Relaxed surfaces of NbS2 (R-3m)

Miller indices refer to the conventional cell with roughly a = 3.4 Å, c = 18.5 Å. A slab's termination, or an adsorbate's site, needn't be the most stable one. Unless it was free, the lattice is the bulk crystal's, which may come from another functional.

A (0001) slab (3 Nb and 6 S atoms), relaxed in r2SCAN+D4:
9
Lattice="3.3774 0 0 -1.6887 2.9249 0 0 0 30.0833" pbc="T T F"
S 0 0 7.387
Nb 0 1.95 8.913
S 1.689 0.975 10.435
S 0 1.95 13.518
Nb 1.689 0.975 15.042
S 0 0 16.565
S 1.689 0.975 19.648
Nb 0 0 21.17
S 0 1.95 22.697
